Relaxed structures from a DFT study of the reaction O-H* + ZrCp(NMe2)3 → O-Zr(C5H5)(NMe2)2* + HNMe2 (first ligand exchange) on α-cristobalite SiO2(101) with 4.9 single silanols per nm²

They can include metastable forms and reference structures, such as a clean host or a free molecule. Learned potentials proposed many of the starting structures, and made any amorphous part.

A slab (C9H32N2O64Si32Zr), relaxed in r2SCAN+rVV10 with the first 40 atoms held:
140
Lattice="12.8567 0 0 -2.0524 12.6918 0 0 0 27.5" pbc="T T F"
H 7.08 2.814 6
H 3.353 5.987 6
H -0.375 9.16 6
H 8.755 12.333 6
H 1.73 0.184 6.474
H 10.859 3.357 6.474
H 7.132 6.53 6.474
H 3.405 9.703 6.474
O 5.86 1.102 7.332
O 2.133 4.275 7.332
O 11.262 7.448 7.332
O 7.535 10.621 7.332
Si 6.589 2.542 7.355
Si 2.862 5.715 7.355
Si -0.866 8.888 7.355
Si 8.264 12.061 7.355
Si 2.254 0.295 7.843
O 9.267 0.518 7.773
Si 11.383 3.467 7.843
O 5.539 3.691 7.773
Si 7.656 6.64 7.843
O 1.812 6.864 7.773
Si 3.929 9.813 7.843
O 10.941 10.037 7.773
O 0 2.816 7.898
O 9.129 5.989 7.898
O 5.402 9.162 7.898
O 1.675 12.335 7.898
Si 5.232 0.017 8.345
O 2.383 1.84 8.29
Si 1.505 3.19 8.345
O 11.512 5.013 8.29
Si 10.634 6.363 8.345
O 7.785 8.186 8.29
Si 6.907 9.536 8.345
O 4.058 11.358 8.29
O 7.806 2.577 8.414
O 4.078 5.75 8.414
O 0.351 8.923 8.414
O 9.481 12.096 8.414
Si 9.107 1.721 8.85
Si 10.777 11.239 8.85
O 10.407 2.678 8.862
Si 5.376 4.888 8.854
O 6.678 5.846 8.865
Si 1.651 8.068 8.86
O 2.957 9.018 8.863
O -0.775 12.191 8.865
O 5.279 0.644 9.826
O 1.527 3.841 9.819
O 10.657 7.004 9.825
O 6.911 10.162 9.831
O 8.932 1.151 10.349
O 5.181 4.288 10.345
O 10.543 10.674 10.345
O 1.46 7.543 10.38
O 0.068 2.177 11.23
O 9.147 5.374 11.227
O 1.744 11.679 11.228
Si 4.601 0.392 11.264
Si 0.855 3.593 11.257
Si 9.965 6.771 11.257
O 5.453 8.543 11.301
Si 6.242 9.961 11.283
O 3.572 1.611 11.546
O -0.158 4.805 11.593
O 8.967 7.994 11.587
O 5.254 11.191 11.602
Si 9.392 1.39 11.883
Si 5.633 4.505 11.885
Si 1.901 7.749 11.928
Si 11.048 10.879 11.869
O -0.342 10.248 12.05
O 10.86 0.779 12.159
O 9.517 2.965 12.232
O 7.113 3.921 12.158
O 5.724 6.077 12.224
O 3.367 7.128 12.189
O -1.681 12.444 12.256
O 5.737 0.42 12.413
Si 12.412 1.139 12.373
O 2.018 3.601 12.38
Si 8.658 4.322 12.366
O 11.113 6.763 12.398
Si 4.926 7.469 12.399
O 2.005 9.3 12.372
O 7.42 9.977 12.396
Si 1.177 10.694 12.393
Si 3.325 2.702 12.714
Si -0.408 5.917 12.745
Si 8.737 9.111 12.738
O 8.327 0.645 12.831
O 4.593 3.704 12.841
O 10.009 10.102 12.843
Si 5.038 12.286 12.788
O 0.84 6.937 12.85
O -0.192 1.83 13.832
O 8.892 5.005 13.832
O 1.295 11.502 13.787
O 5.172 8.055 13.897
H 3.13 0.945 14.069
H 0.729 1.812 14.132
O 2.959 1.901 14.09
H 6.093 8.253 14.117
H 9.805 4.979 14.151
O -0.743 5.171 14.157
O 8.393 8.378 14.156
O 4.88 11.568 14.203
H -0.415 4.271 14.264
H 8.711 7.477 14.279
H 1.787 11.133 14.613
H 5.022 0.474 15.12
H 2.999 8.771 15.056
H 1.248 8.933 15.224
H 5.927 1.964 15.355
C 2.209 9.125 15.722
H 7.202 9.955 15.832
C 5.39 1.168 15.89
N 2.373 10.549 16.011
Zr 4.367 11.3 16.112
H 5.169 8.271 16.324
H 4.503 1.607 16.363
H 0.335 10.865 16.483
H 2.229 8.518 16.638
C 6.478 10.05 16.629
N 6.237 0.48 16.854
C 5.412 9.155 16.894
C 1.331 11.008 16.923
H 1.454 12.07 17.143
H 7.3 2.213 17.391
C 6.416 11.092 17.583
H 7.083 11.94 17.637
C 6.746 1.385 17.854
H 1.353 10.458 17.874
C 4.7 9.64 18.016
H 5.931 1.828 18.441
C 5.317 10.835 18.44
H 7.418 0.869 18.538
H 3.825 9.185 18.456
H 4.993 11.452 19.264

A slab (C9H32N2O64Si32Zr), relaxed in r2SCAN+rVV10 with the first 40 atoms held:
140
Lattice="12.8567 0 0 -2.0524 12.6918 0 0 0 27.5" pbc="T T F"
H 7.08 2.814 6
H 3.353 5.987 6
H -0.375 9.16 6
H 8.755 12.333 6
H 1.73 0.184 6.474
H 10.859 3.357 6.474
H 7.132 6.53 6.474
H 3.405 9.703 6.474
O 5.86 1.102 7.332
O 2.133 4.275 7.332
O 11.262 7.448 7.332
O 7.535 10.621 7.332
Si 6.589 2.542 7.355
Si 2.862 5.715 7.355
Si -0.866 8.888 7.355
Si 8.264 12.061 7.355
Si 2.254 0.294 7.843
O 9.266 0.518 7.774
Si 11.383 3.467 7.843
O 5.539 3.691 7.774
Si 7.656 6.64 7.843
O 1.812 6.864 7.774
Si 3.929 9.813 7.843
O 10.942 10.037 7.774
O 0 2.816 7.898
O 9.129 5.989 7.898
O 5.402 9.162 7.898
O 1.675 12.335 7.898
Si 5.232 0.017 8.345
O 2.383 1.84 8.29
Si 1.505 3.19 8.345
O 11.512 5.013 8.29
Si 10.634 6.363 8.345
O 7.785 8.186 8.29
Si 6.907 9.536 8.345
O 4.058 11.358 8.29
O 7.806 2.577 8.414
O 4.078 5.75 8.414
O 0.351 8.923 8.414
O 9.48 12.096 8.414
Si 10.777 11.238 8.849
Si 9.108 1.721 8.851
O 10.408 2.678 8.864
Si 5.376 4.891 8.86
O 6.68 5.846 8.864
Si 1.649 8.064 8.853
O 2.954 9.017 8.865
O -0.774 12.19 8.865
O 5.225 0.625 9.847
O 1.534 3.869 9.8
O 10.664 7.005 9.823
O 6.953 10.167 9.825
O 1.444 7.488 10.35
O 10.544 10.669 10.342
O 8.94 1.154 10.355
O 5.186 4.335 10.37
O 0.141 2.142 11.182
Si 0.879 3.586 11.237
O 9.189 5.349 11.227
O 5.482 8.503 11.228
Si 4.606 0.391 11.325
Si 9.992 6.755 11.261
Si 6.274 9.918 11.258
O 1.76 11.673 11.336
O -0.182 4.754 11.587
O 8.984 7.967 11.603
O 5.264 11.136 11.569
O 3.607 1.604 11.698
Si 9.426 1.376 11.884
Si 5.654 4.529 11.912
Si 1.916 7.681 11.886
Si 11.062 10.858 11.863
O -0.339 10.2 12.036
O 10.907 0.789 12.136
O 7.133 3.93 12.149
O 3.397 7.077 12.107
Si 12.465 1.137 12.343
O 9.52 2.943 12.266
O 2.05 3.639 12.339
O 5.772 6.098 12.302
O 2.027 9.231 12.305
O -1.654 12.422 12.255
O 5.803 0.401 12.419
Si 8.679 4.314 12.372
O 11.147 6.752 12.394
Si 4.934 7.474 12.36
O 7.421 9.929 12.399
Si 1.183 10.611 12.424
Si -0.394 5.875 12.738
Si 5.089 12.244 12.741
O 8.386 0.58 12.827
Si 3.33 2.758 12.808
O 0.882 6.865 12.832
Si 8.753 9.084 12.754
O 10.011 10.098 12.841
O 4.622 3.741 12.877
O -0.13 1.868 13.781
O 8.911 5.015 13.831
O 5.105 8.203 13.818
O 1.312 11.211 13.897
H 0.807 1.952 14.036
H 4.855 10.522 14.117
O 2.835 2.162 14.218
H 9.821 4.975 14.158
O -0.734 5.142 14.155
H 5.999 8.196 14.185
O 8.443 8.353 14.178
O 4.96 11.48 14.17
H -0.42 4.235 14.256
H 8.728 7.436 14.266
H 3.269 1.512 14.872
H 10.748 11.68 14.902
H 1.365 0.024 14.986
H 3.064 8.863 15.214
H 5.726 0.482 15.404
C -1.396 12.138 15.598
H 5.291 2.147 15.814
Zr 1.246 11.355 15.891
C 5.199 1.099 16.134
C 2.751 9.36 16.122
H 0.115 0.171 16.219
N 3.796 0.704 16.227
H 10.517 9.822 16.414
H 4.316 10.924 16.399
N -0.702 11.14 16.397
H 0.874 8.29 16.655
C 3.418 10.439 16.751
C 1.6 9.055 16.886
H 3.139 2.563 16.996
H 5.716 1.003 17.1
C -1.629 10.293 17.107
C 3.109 1.493 17.244
H 2.061 1.196 17.318
H -1.104 9.504 17.642
H 10.638 10.869 17.835
C 2.683 10.795 17.906
C 1.561 9.944 17.988
H 3.57 1.369 18.233
H 2.929 11.593 18.592
H 0.8 9.98 18.751

A slab (C9H32N2O64Si32Zr), relaxed in r2SCAN+rVV10 with the first 40 atoms held:
140
Lattice="12.8567 0 0 -2.0524 12.6918 0 0 0 27.5" pbc="T T F"
H 7.08 2.814 6
H 3.353 5.987 6
H -0.375 9.16 6
H 8.755 12.333 6
H 1.73 0.184 6.474
H 10.859 3.357 6.474
H 7.132 6.53 6.474
H 3.405 9.703 6.474
O 5.86 1.102 7.332
O 2.133 4.275 7.332
O 11.262 7.448 7.332
O 7.535 10.621 7.332
Si 6.589 2.542 7.355
Si 2.862 5.715 7.355
Si -0.866 8.888 7.355
Si 8.264 12.061 7.355
Si 2.254 0.294 7.843
O 9.266 0.518 7.774
Si 11.383 3.467 7.843
O 5.539 3.691 7.774
Si 7.656 6.64 7.843
O 1.812 6.864 7.774
Si 3.929 9.813 7.843
O 10.942 10.037 7.774
O 0 2.816 7.898
O 9.129 5.989 7.898
O 5.402 9.162 7.898
O 1.675 12.335 7.898
Si 5.232 0.017 8.345
O 2.383 1.84 8.29
Si 1.505 3.19 8.345
O 11.512 5.013 8.29
Si 10.634 6.363 8.345
O 7.785 8.186 8.29
Si 6.907 9.536 8.345
O 4.058 11.358 8.29
O 7.806 2.577 8.414
O 4.078 5.75 8.414
O 0.351 8.923 8.414
O 9.48 12.096 8.414
Si 9.108 1.72 8.848
Si 10.776 11.239 8.846
O 10.407 2.678 8.862
Si 5.377 4.893 8.857
O 6.681 5.846 8.864
Si 1.648 8.066 8.854
O 2.953 9.018 8.865
O -0.773 12.188 8.866
O 5.262 0.624 9.84
O 1.543 3.83 9.825
O 10.639 7.002 9.828
O 6.952 10.157 9.827
O 8.94 1.134 10.341
O 10.54 10.669 10.337
O 5.182 4.342 10.365
O 1.43 7.515 10.359
O 0.106 2.141 11.222
Si 4.636 0.384 11.304
Si 0.88 3.564 11.266
O 9.196 5.364 11.286
Si 9.993 6.772 11.287
O 5.466 8.54 11.283
Si 6.283 9.941 11.273
O 1.784 11.665 11.314
O 3.617 1.597 11.625
O -0.148 4.757 11.61
O 8.989 7.984 11.643
O 5.289 11.177 11.556
Si 9.425 1.367 11.866
Si 5.665 4.537 11.901
Si 1.927 7.676 11.891
Si 11.066 10.861 11.851
O -0.332 10.185 11.999
O 10.894 0.744 12.127
O 7.133 3.908 12.117
O 3.405 7.062 12.061
O 9.54 2.935 12.223
O -1.627 12.42 12.245
O 5.772 6.097 12.315
O 2.028 9.229 12.349
O 5.788 0.394 12.433
Si 12.445 1.105 12.361
O 2.036 3.567 12.399
Si 8.676 4.291 12.388
O 11.179 6.77 12.385
Si 4.933 7.475 12.388
O 7.438 9.943 12.404
Si 1.182 10.604 12.371
O 8.372 0.613 12.823
Si 3.368 2.724 12.76
Si -0.38 5.883 12.753
O 0.903 6.865 12.847
Si 8.775 9.112 12.791
O 10.035 10.124 12.849
Si 5.088 12.242 12.769
O 4.621 3.74 12.851
O -0.192 1.788 13.827
O 1.273 11.344 13.826
O 8.825 4.892 13.888
O 5.153 8.088 13.88
H 5.022 9.036 14.014
H 0.712 1.754 14.17
O 3.038 2 14.185
H 9.718 5.089 14.197
O -0.725 5.164 14.171
O 4.983 11.467 14.155
H 3.459 1.145 14.337
H -0.428 4.255 14.287
O 8.635 8.473 14.271
H 7.894 7.875 14.412
H 8.114 11.622 14.495
H 0.911 10.87 14.578
H 7.053 1.83 15.185
H 9.521 1.355 15.42
C 7.844 11.853 15.515
H 5.404 2.316 15.564
H 3.265 8.998 15.874
H 3.033 10.752 15.865
C 9.546 0.445 16.002
C 6.323 1.9 16
Zr 5.364 11.803 16.123
C 3.341 9.903 16.493
H 7.939 9.878 16.516
N 6.087 0.603 16.609
C 7.744 10.938 16.583
H 6.706 2.637 16.724
N 4.693 10.098 17.002
H 5.12 8.046 17.201
H 4.119 1.022 17.251
H 2.611 9.823 17.311
C 9.236 0.324 17.378
C 5.083 0.667 17.646
C 7.325 11.654 17.733
C 5.135 8.974 17.79
H 8.925 1.125 18.031
H 6.15 9.134 18.149
H 2.874 12.375 18.091
H 5.371 1.359 18.453
H 4.484 8.819 18.662
H 7.147 11.237 18.713
